Relaxed structures: P-3m1 TiTe2(0001) on Cmcm V2B3(111)

10 cells of TiTe2(0001) on 3 of V2B3(111), with [14-50] along [11-2]; the film is strained by −2.4% and −3.1% in the plane and +3.3% along its normal. The learned potential PET-MAD placed the film on the substrate, for up to three pairs of terminations. DFT then relaxed up to 6 Å on each side of the interface, with the rest of the substrate held and the rest of the film rigid, and the same atoms of each slab alone.

The interface (90 B, 40 Te, 20 Ti and 60 V atoms), relaxed in r2SCAN+rVV10:
210
Lattice="3.1575 9.2248 0 -12.7037 0 0 0 0 35.84" pbc="T T F"
B -8.119 1.733 6.707
B -3.885 1.733 6.707
B 0.35 1.733 6.707
V -10.319 2.532 6.949
V -6.085 2.532 6.949
V -1.85 2.532 6.949
B -8.13 3.371 6.911
B -3.896 3.371 6.911
B 0.339 3.371 6.911
B -9.237 0.675 7.406
B -5.003 0.675 7.406
B -0.768 0.675 7.406
B -6.019 8.228 7.454
B -1.785 8.228 7.454
B 2.45 8.228 7.454
V -8.205 9.149 7.637
V -3.971 9.149 7.637
V 0.264 9.149 7.637
B -9.216 4.262 7.896
B -4.982 4.262 7.896
B -0.747 4.262 7.896
V -7.104 4.86 8.142
V -2.869 4.86 8.142
V 1.365 4.86 8.142
B -7.113 7.185 8.227
B -2.879 7.185 8.227
B 1.356 7.185 8.227
V -9.232 6.541 8.327
V -4.998 6.541 8.327
V -0.763 6.541 8.327
B -10.205 1.451 8.785
B -5.971 1.451 8.785
B -1.736 1.451 8.785
V -8.103 2.308 8.929
V -3.869 2.308 8.929
V 0.366 2.308 8.929
B -10.209 3.181 8.982
B -5.975 3.181 8.982
B -1.74 3.181 8.982
B -8.105 7.985 9.512
B -3.871 7.985 9.512
B 0.364 7.985 9.512
B -11.266 0.477 9.73
B -7.031 0.477 9.73
B -2.797 0.477 9.73
V -5.992 8.856 9.656
V -1.757 8.856 9.656
V 2.477 8.856 9.656
B -11.265 3.981 10.126
B -7.03 3.981 10.126
B -2.796 3.981 10.126
V -9.143 4.656 10.193
V -4.909 4.656 10.193
V -0.674 4.656 10.193
V -7.029 6.278 10.373
V -2.794 6.278 10.373
V 1.44 6.278 10.373
B -9.149 6.946 10.459
B -4.915 6.946 10.459
B -0.68 6.946 10.459
B -8.062 1.22 10.886
B -3.827 1.22 10.886
B 0.407 1.22 10.886
V -10.174 2.067 10.985
V -5.939 2.067 10.985
V -1.704 2.067 10.985
B -8.063 2.933 11.078
B -3.828 2.933 11.078
B 0.406 2.933 11.078
B -5.942 7.75 11.622
B -1.708 7.75 11.622
B 2.527 7.75 11.622
V -8.06 8.607 11.721
V -3.825 8.607 11.721
V 0.41 8.607 11.721
B -9.1 0.238 11.82
B -4.865 0.238 11.82
B -0.631 0.238 11.82
B -9.101 3.743 12.221
B -4.866 3.74 12.216
B -0.63 3.745 12.223
V -6.975 4.407 12.289
V -2.74 4.41 12.289
V 1.494 4.407 12.3
V -9.102 6.028 12.481
V -4.867 6.026 12.462
V -0.624 6.03 12.479
B -6.993 6.695 12.549
B -2.753 6.696 12.545
B 1.482 6.696 12.557
B -10.132 0.969 12.998
B -5.894 0.968 12.997
B -1.657 0.969 13
V -8.02 1.828 13.092
V -3.776 1.825 13.09
V 0.459 1.831 13.085
B -10.132 2.686 13.186
B -5.897 2.68 13.178
B -1.66 2.686 13.185
B -8.026 7.497 13.732
B -3.787 7.507 13.711
B 0.453 7.506 13.728
V -5.908 8.352 13.795
V -1.663 8.354 13.807
V 2.573 8.351 13.804
B -3.802 9.22 13.947
B -2.722 0 13.954
B -8.035 9.219 13.95
B -11.185 3.486 14.329
B -6.954 3.477 14.312
B -2.713 3.482 14.325
V -9.056 4.181 14.382
V -4.808 4.172 14.36
V -0.579 4.188 14.377
V -6.954 5.77 14.558
V -2.703 5.781 14.55
V 1.531 5.778 14.588
B -4.845 6.473 14.637
B -9.071 6.451 14.704
B -0.601 6.472 14.691
V -10.069 1.587 15.146
V -5.833 1.593 15.147
V -1.589 1.589 15.138
B -12.178 0.73 15.234
B -7.965 0.723 15.212
B -3.718 0.738 15.244
B -7.96 2.417 15.382
B -3.711 2.435 15.401
B 0.506 2.426 15.366
V -7.967 8.068 15.847
V -3.751 8.082 15.843
B -5.842 7.273 15.941
B -1.634 7.309 15.925
V 0.517 8.108 15.855
B -10.075 7.295 15.956
B -5.927 8.961 15.995
B -1.684 8.979 16
B 2.573 8.973 15.987
B -9.075 3.301 16.342
B -4.826 3.284 16.398
B -0.58 3.308 16.352
V -6.889 3.95 16.422
V -11.134 3.88 16.484
V -2.623 3.967 16.463
V -4.759 5.486 16.575
V -0.575 5.556 16.731
B -6.876 6.118 16.68
B -2.74 6.191 16.685
B 1.491 6.257 16.669
V -8.997 5.518 16.816
Te -11.155 1.837 18.736
Te -7.898 7.39 18.685
Te 1.53 5.389 18.779
Te -4.691 9.061 18.811
Te -7.812 3.552 18.885
Te 1.362 9.085 18.852
Te -4.795 1.726 19.014
Te -1.734 3.593 19.03
Te -1.618 7.119 19.098
Te -4.71 5.405 19.167
Ti -9.048 1.713 20.509
Ti -8.862 5.508 20.524
Ti -9.119 9.169 20.473
Ti -5.848 7.363 20.649
Ti 0.443 3.443 20.685
Ti -2.72 9.107 20.723
Ti -2.742 1.634 20.762
Ti -5.756 3.514 20.828
Ti 0.493 7.318 20.776
Ti -2.646 5.409 20.958
Te -10.005 3.631 22.209
Te -9.994 7.273 22.278
Te -6.993 9.178 22.265
Te -6.992 1.709 22.41
Te -0.542 1.677 22.391
Te -6.91 5.473 22.368
Te -0.431 5.359 22.48
Te -3.793 7.311 22.497
Te -0.584 9.053 22.51
Te -3.725 3.503 22.58
Te -11.107 1.704 25.717
Te -4.755 1.704 25.717
Te -7.935 3.549 25.717
Te -1.583 3.549 25.717
Te -4.763 5.394 25.717
Te 1.589 5.394 25.717
Te -7.942 7.239 25.717
Te -1.59 7.239 25.717
Te -4.77 9.084 25.717
Te 1.582 9.084 25.717
Ti -8.989 1.691 27.469
Ti -2.637 1.691 27.469
Ti -5.817 3.536 27.469
Ti 0.535 3.536 27.469
Ti -8.996 5.381 27.469
Ti -2.644 5.381 27.469
Ti -5.824 7.226 27.469
Ti 0.528 7.226 27.469
Ti -9.004 9.071 27.469
Ti -2.652 9.071 27.469
Te -6.869 1.699 29.23
Te -0.517 1.699 29.23
Te -10.048 3.544 29.23
Te -3.696 3.544 29.23
Te -6.876 5.389 29.23
Te -0.524 5.389 29.23
Te -10.056 7.234 29.23
Te -3.704 7.234 29.23
Te -6.883 9.079 29.23
Te -0.531 9.079 29.23

The strained slab of P-3m1 TiTe2(0001) alone (40 Te and 20 Ti atoms), relaxed in r2SCAN+rVV10:
60
Lattice="3.1575 9.2248 0 -12.7037 0 0 0 0 24" pbc="T T F"
Te -11.125 1.693 6.843
Te -4.773 1.694 6.843
Te -7.952 3.539 6.843
Te -1.6 3.538 6.843
Te -4.78 5.384 6.843
Te 1.572 5.383 6.843
Te -7.96 7.229 6.843
Te -1.608 7.228 6.843
Te -4.788 9.074 6.843
Te 1.564 9.073 6.843
Ti -8.998 1.697 8.602
Ti -2.647 1.696 8.602
Ti -5.827 3.541 8.602
Ti 0.525 3.541 8.602
Ti -9.008 5.387 8.602
Ti -2.656 5.387 8.603
Ti -5.835 7.231 8.603
Ti 0.517 7.231 8.603
Ti -9.014 9.076 8.602
Ti -2.663 9.076 8.602
Te -6.877 1.697 10.342
Te -0.525 1.697 10.342
Te -10.056 3.541 10.342
Te -3.705 3.542 10.342
Te -6.884 5.387 10.342
Te -0.533 5.386 10.342
Te -10.064 7.231 10.342
Te -3.712 7.232 10.342
Te -6.891 9.077 10.342
Te -0.54 9.077 10.342
Te -11.098 1.693 13.623
Te -4.746 1.693 13.623
Te -7.926 3.538 13.623
Te -1.574 3.538 13.623
Te -4.753 5.383 13.623
Te 1.599 5.383 13.623
Te -7.933 7.228 13.623
Te -1.581 7.228 13.623
Te -4.761 9.073 13.623
Te 1.591 9.073 13.623
Ti -8.98 1.681 15.375
Ti -2.628 1.681 15.375
Ti -5.807 3.526 15.375
Ti 0.544 3.526 15.375
Ti -8.987 5.371 15.375
Ti -2.635 5.371 15.375
Ti -5.815 7.216 15.375
Ti 0.537 7.216 15.375
Ti -8.994 9.061 15.375
Ti -2.643 9.061 15.375
Te -6.859 1.688 17.136
Te -0.508 1.688 17.136
Te -10.039 3.533 17.136
Te -3.687 3.533 17.136
Te -6.867 5.378 17.136
Te -0.515 5.378 17.136
Te -10.046 7.223 17.136
Te -3.694 7.223 17.136
Te -6.874 9.068 17.136
Te -0.522 9.068 17.136

The interface (90 B, 40 Te, 20 Ti and 60 V atoms), relaxed in r2SCAN+rVV10:
210
Lattice="3.1575 9.2248 0 -12.7037 0 0 0 0 35.84" pbc="T T F"
B -6.004 8.271 6.813
B -1.769 8.271 6.813
B 2.465 8.271 6.813
B -9.152 0.688 6.984
B -4.917 0.688 6.984
B -0.683 0.688 6.984
V -8.194 9.077 7.045
V -3.96 9.077 7.045
V 0.275 9.077 7.045
B -9.184 4.312 7.399
B -4.95 4.312 7.399
B -0.715 4.312 7.399
V -7.118 4.917 7.547
V -2.884 4.917 7.547
V 1.351 4.917 7.547
B -7.093 7.193 7.574
B -2.858 7.193 7.574
B 1.377 7.193 7.574
V -9.212 6.535 7.683
V -4.977 6.535 7.683
V -0.743 6.535 7.683
B -10.259 1.502 7.958
B -6.024 1.502 7.958
B -1.79 1.502 7.958
B -10.25 3.199 8.171
B -6.016 3.199 8.171
B -1.781 3.199 8.171
V -8.143 2.304 8.255
V -3.909 2.304 8.255
V 0.326 2.304 8.255
B -8.091 7.993 8.883
B -3.857 7.993 8.883
B 0.378 7.993 8.883
V -5.987 8.857 9.022
V -1.752 8.857 9.022
V 2.482 8.857 9.022
B -11.243 0.499 9.076
B -7.009 0.499 9.076
B -2.774 0.499 9.076
B -11.256 3.961 9.465
B -7.021 3.961 9.465
B -2.786 3.961 9.465
V -9.15 4.654 9.564
V -4.916 4.654 9.564
V -0.681 4.654 9.564
V -7.026 6.272 9.725
V -2.792 6.272 9.725
V 1.443 6.272 9.725
B -9.145 6.95 9.814
B -4.911 6.95 9.814
B -0.676 6.95 9.814
B -8.071 1.225 10.211
B -3.837 1.225 10.211
B 0.398 1.225 10.211
V -10.182 2.077 10.309
V -5.947 2.077 10.309
V -1.713 2.077 10.309
B -8.073 2.933 10.403
B -3.838 2.933 10.403
B 0.396 2.933 10.403
B -5.945 7.753 10.978
B -1.711 7.753 10.978
B 2.524 7.753 10.978
V -8.058 8.616 11.083
V -3.823 8.616 11.083
V 0.411 8.616 11.083
B -9.101 0.242 11.174
B -4.867 0.242 11.174
B -0.632 0.242 11.174
B -9.1 3.745 11.566
B -4.865 3.745 11.566
B -0.631 3.745 11.566
V -6.983 4.403 11.643
V -2.748 4.403 11.643
V 1.487 4.403 11.643
V -9.1 6.037 11.834
V -4.868 6.03 11.832
V -0.629 6.034 11.825
B -6.989 6.697 11.911
B -2.756 6.691 11.907
B 1.483 6.697 11.91
B -10.145 0.983 12.309
B -5.911 0.978 12.304
B -1.673 0.981 12.31
V -8.031 1.835 12.41
V -3.795 1.831 12.399
V 0.445 1.837 12.407
B -10.144 2.695 12.503
B -5.913 2.689 12.493
B -1.669 2.688 12.502
B -8.019 7.507 13.093
B -3.788 7.501 13.085
B 0.452 7.505 13.087
V -5.903 8.361 13.181
V -1.665 8.36 13.173
V 2.57 8.372 13.192
B -8.025 9.224 13.282
B -3.79 9.214 13.273
B 0.449 9.218 13.27
B -11.178 3.511 13.682
B -6.95 3.494 13.668
B -2.713 3.49 13.653
V -4.834 4.162 13.745
V -9.058 4.179 13.756
V -0.589 4.171 13.754
V -6.948 5.78 13.933
V -2.707 5.774 13.915
V 1.528 5.795 13.925
B -9.073 6.477 14.043
B -4.843 6.458 14.026
B -0.606 6.463 14.023
B -12.254 0.742 14.413
B -8.009 0.726 14.413
B -3.779 0.72 14.394
V -5.878 1.589 14.44
V -10.108 1.604 14.454
V -1.636 1.604 14.454
B -8.001 2.454 14.612
B -3.764 2.453 14.591
B 0.472 2.479 14.629
V -7.958 8.146 15.241
V -3.733 8.105 15.23
V 0.502 8.132 15.242
B -5.836 7.238 15.325
B -1.626 7.25 15.265
B -10.075 7.279 15.323
B -5.843 8.938 15.482
B -1.615 8.928 15.507
B 2.619 8.978 15.536
V -6.913 3.906 15.831
V -2.678 3.917 15.788
B -4.789 3.249 15.868
B -9.029 3.274 15.851
B -0.549 3.269 15.893
V -11.122 3.962 15.886
V -4.749 5.511 16.029
V -0.545 5.584 16.034
V -8.986 5.578 16.053
B -6.897 6.133 16.084
B -2.716 6.171 16.07
B 1.52 6.223 16.059
B -10.107 0.531 16.444
B -5.893 0.527 16.422
V -3.731 1.356 16.438
V -7.948 1.34 16.533
V -12.115 1.365 16.477
B -1.628 0.529 16.604
B -10.081 2.18 16.621
B -5.861 2.156 16.58
B -1.602 2.212 16.789
Te -7.689 3.168 18.699
Te -4.586 5 18.742
Te -7.949 6.829 18.708
Te -4.599 8.704 18.715
Te 1.601 4.819 18.786
Te -1.393 6.708 18.757
Te -4.43 1.263 18.996
Te 1.669 8.617 18.989
Te -11.175 1.244 19.053
Te -1.479 3.027 19.103
Ti -5.784 6.859 20.412
Ti -8.795 1.31 20.484
Ti -8.923 4.935 20.472
Ti -2.493 8.583 20.517
Ti -5.634 3.183 20.567
Ti -2.515 4.992 20.623
Ti 0.658 6.72 20.631
Ti -8.954 8.504 20.711
Ti 0.641 3.126 20.804
Ti -2.412 1.182 20.85
Te -6.699 1.275 22.215
Te -6.761 5.01 22.185
Te -3.668 6.849 22.226
Te -6.71 8.666 22.233
Te -9.829 3.087 22.307
Te -3.597 3.15 22.37
Te -0.459 4.971 22.432
Te -9.948 6.661 22.377
Te -0.465 8.559 22.384
Te -0.314 1.193 22.515
Te -10.956 1.241 25.637
Te -4.604 1.241 25.637
Te -7.784 3.086 25.637
Te -1.432 3.086 25.637
Te -10.963 4.931 25.637
Te -4.611 4.931 25.637
Te -7.791 6.776 25.637
Te -1.439 6.776 25.637
Te -4.619 8.621 25.637
Te 1.733 8.621 25.637
Ti -8.837 1.228 27.389
Ti -2.486 1.228 27.389
Ti -5.665 3.073 27.389
Ti 0.687 3.073 27.389
Ti -8.845 4.918 27.389
Ti -2.493 4.918 27.389
Ti -5.673 6.763 27.389
Ti 0.679 6.763 27.389
Ti -8.852 8.608 27.389
Ti -2.5 8.608 27.389
Te -6.717 1.236 29.15
Te -0.365 1.236 29.15
Te -9.897 3.081 29.15
Te -3.545 3.081 29.15
Te -6.724 4.926 29.15
Te -0.373 4.926 29.15
Te -9.904 6.771 29.15
Te -3.552 6.771 29.15
Te -6.732 8.616 29.15
Te -0.38 8.616 29.15

The interface (90 B, 40 Te, 20 Ti and 60 V atoms), relaxed in r2SCAN+rVV10:
210
Lattice="3.1575 9.2248 0 -12.7037 0 0 0 0 35.84" pbc="T T F"
B -9.163 4.279 6.693
B -4.929 4.279 6.693
B -0.694 4.279 6.693
V -7.099 4.916 6.85
V -2.864 4.916 6.85
V 1.37 4.916 6.85
V -9.227 6.466 7.026
V -4.992 6.466 7.026
V -0.758 6.466 7.026
B -7.063 7.122 7.015
B -2.828 7.122 7.015
B 1.406 7.122 7.015
B -10.174 1.464 7.423
B -5.939 1.464 7.423
B -1.705 1.464 7.423
B -10.237 3.137 7.402
B -6.003 3.137 7.402
B -1.768 3.137 7.402
V -8.143 2.367 7.615
V -3.908 2.367 7.615
V 0.327 2.367 7.615
B -8.134 8.017 8.025
B -3.9 8.017 8.025
B 0.335 8.017 8.025
B -11.303 0.497 8.19
B -7.069 0.497 8.19
B -2.834 0.497 8.19
V -6.032 8.862 8.299
V -1.798 8.862 8.299
V 2.437 8.862 8.299
B -11.249 3.959 8.766
B -7.014 3.959 8.766
B -2.779 3.959 8.766
V -9.15 4.658 8.867
V -4.915 4.658 8.867
V -0.68 4.658 8.867
V -7.038 6.266 9.048
V -2.804 6.266 9.048
V 1.431 6.266 9.048
B -9.141 6.972 9.107
B -4.907 6.972 9.107
B -0.672 6.972 9.107
B -8.057 1.213 9.487
B -3.822 1.213 9.487
B 0.412 1.213 9.487
V -10.184 2.072 9.63
V -5.949 2.072 9.63
V -1.715 2.072 9.63
B -8.068 2.928 9.707
B -3.834 2.928 9.707
B 0.401 2.928 9.707
B -5.96 7.759 10.251
B -1.725 7.759 10.251
B 2.51 7.759 10.251
B -9.112 0.244 10.44
B -4.877 0.244 10.44
B -0.643 0.244 10.44
V -8.069 8.615 10.353
V -3.834 8.615 10.353
V 0.4 8.615 10.353
B -9.104 3.741 10.867
B -4.869 3.741 10.867
B -0.634 3.741 10.867
V -6.988 4.409 10.945
V -2.754 4.409 10.945
V 1.481 4.409 10.945
V -9.108 6.037 11.13
V -4.874 6.037 11.13
V -0.639 6.037 11.13
B -6.988 6.705 11.205
B -2.754 6.705 11.205
B 1.481 6.705 11.205
B -10.14 0.976 11.602
B -5.905 0.976 11.602
B -1.671 0.976 11.602
V -8.023 1.832 11.7
V -3.788 1.832 11.7
V 0.446 1.832 11.7
B -10.144 2.686 11.802
B -5.91 2.687 11.806
B -1.678 2.688 11.803
B -8.031 7.514 12.343
B 0.435 7.515 12.346
B -3.795 7.516 12.352
V -5.915 8.373 12.438
V -1.676 8.376 12.445
V 2.554 8.372 12.447
B -11.191 -0.001 12.53
B -2.725 0.001 12.537
B -3.796 9.222 12.541
B -11.181 3.485 12.965
B -6.944 3.486 12.981
B -2.713 3.486 12.97
V -9.062 4.158 13.063
V -4.829 4.159 13.064
V -0.592 4.159 13.054
V -6.952 5.786 13.223
V -2.718 5.791 13.24
V 1.515 5.785 13.226
B -9.071 6.463 13.292
B -4.836 6.466 13.295
B -0.605 6.464 13.303
B -12.226 0.737 13.691
B -7.992 0.739 13.693
B -3.757 0.742 13.71
V -10.098 1.585 13.776
V -5.864 1.577 13.79
V -1.631 1.584 13.775
B -7.992 2.457 13.943
B -3.757 2.461 13.944
B 0.48 2.455 13.93
B -5.887 7.254 14.441
B -10.12 7.256 14.454
B -1.659 7.255 14.458
V -8 8.127 14.483
V -3.759 8.133 14.5
V 0.47 8.129 14.494
B -5.893 8.988 14.642
B 2.575 8.982 14.645
B -1.658 8.989 14.665
V -11.114 3.904 15.105
V -6.875 3.9 15.146
V -2.638 3.921 15.108
B -8.994 3.264 15.238
B -4.756 3.275 15.24
B -0.52 3.266 15.216
V -9.017 5.561 15.282
V -4.776 5.583 15.29
V -0.537 5.569 15.303
B -6.896 6.154 15.536
B 1.584 6.154 15.512
B -2.658 6.184 15.564
V -12.16 1.281 15.803
V -7.914 1.277 15.8
B -1.572 0.526 15.938
V -3.661 1.315 15.865
B -1.599 2.201 15.945
B -10.04 0.526 15.974
B -5.798 0.505 15.981
B -10.074 2.205 16.01
B -5.846 2.185 15.966
B -7.985 7.062 16.451
B 0.515 7.053 16.475
V -5.854 7.893 16.49
V -1.523 7.886 16.523
B -3.732 7.038 16.631
V 2.647 7.891 16.574
B -7.994 8.689 16.628
B 0.493 8.697 16.667
B -3.72 8.715 16.855
Te -0.291 0.461 18.846
Te -3.642 2.202 18.848
Te -9.89 6.012 18.823
Te -9.891 2.305 18.938
Te -6.764 4.12 18.879
Te -0.469 4.183 18.859
Te -6.77 0.379 19.146
Te -3.607 5.965 19.076
Te -6.572 7.806 19.081
Te -0.584 7.821 19.114
Ti -1.494 2.279 20.574
Ti -11.03 4.154 20.578
Ti 1.748 7.833 20.611
Ti -10.916 0.484 20.695
Ti -7.83 2.333 20.726
Ti -4.681 4.064 20.666
Ti -7.789 5.954 20.671
Ti -4.645 0.489 20.837
Ti -1.506 5.855 20.798
Ti -4.542 7.763 20.92
Te 0.643 2.319 22.33
Te -2.437 0.432 22.389
Te -2.546 4.022 22.437
Te -8.934 4.174 22.389
Te 0.704 5.994 22.374
Te -8.85 7.836 22.361
Te -8.864 0.474 22.488
Te -5.73 2.315 22.497
Te -5.728 5.903 22.479
Te -2.441 7.785 22.575
Te -6.72 0.421 25.739
Te -0.368 0.421 25.739
Te -9.899 2.266 25.739
Te -3.547 2.266 25.739
Te -6.727 4.111 25.739
Te -0.375 4.111 25.739
Te -9.907 5.956 25.739
Te -3.555 5.956 25.739
Te -6.734 7.801 25.739
Te -0.382 7.801 25.739
Ti -10.953 0.409 27.491
Ti -4.601 0.409 27.491
Ti -7.781 2.254 27.491
Ti -1.429 2.254 27.491
Ti -10.96 4.099 27.491
Ti -4.609 4.099 27.491
Ti -7.788 5.944 27.491
Ti -1.436 5.944 27.491
Ti -4.616 7.789 27.491
Ti 1.736 7.789 27.491
Te -8.833 0.416 29.252
Te -2.481 0.416 29.252
Te -5.661 2.261 29.252
Te 0.691 2.261 29.252
Te -8.84 4.106 29.252
Te -2.488 4.106 29.252
Te -5.668 5.951 29.252
Te 0.684 5.951 29.252
Te -8.848 7.796 29.252
Te -2.496 7.796 29.252
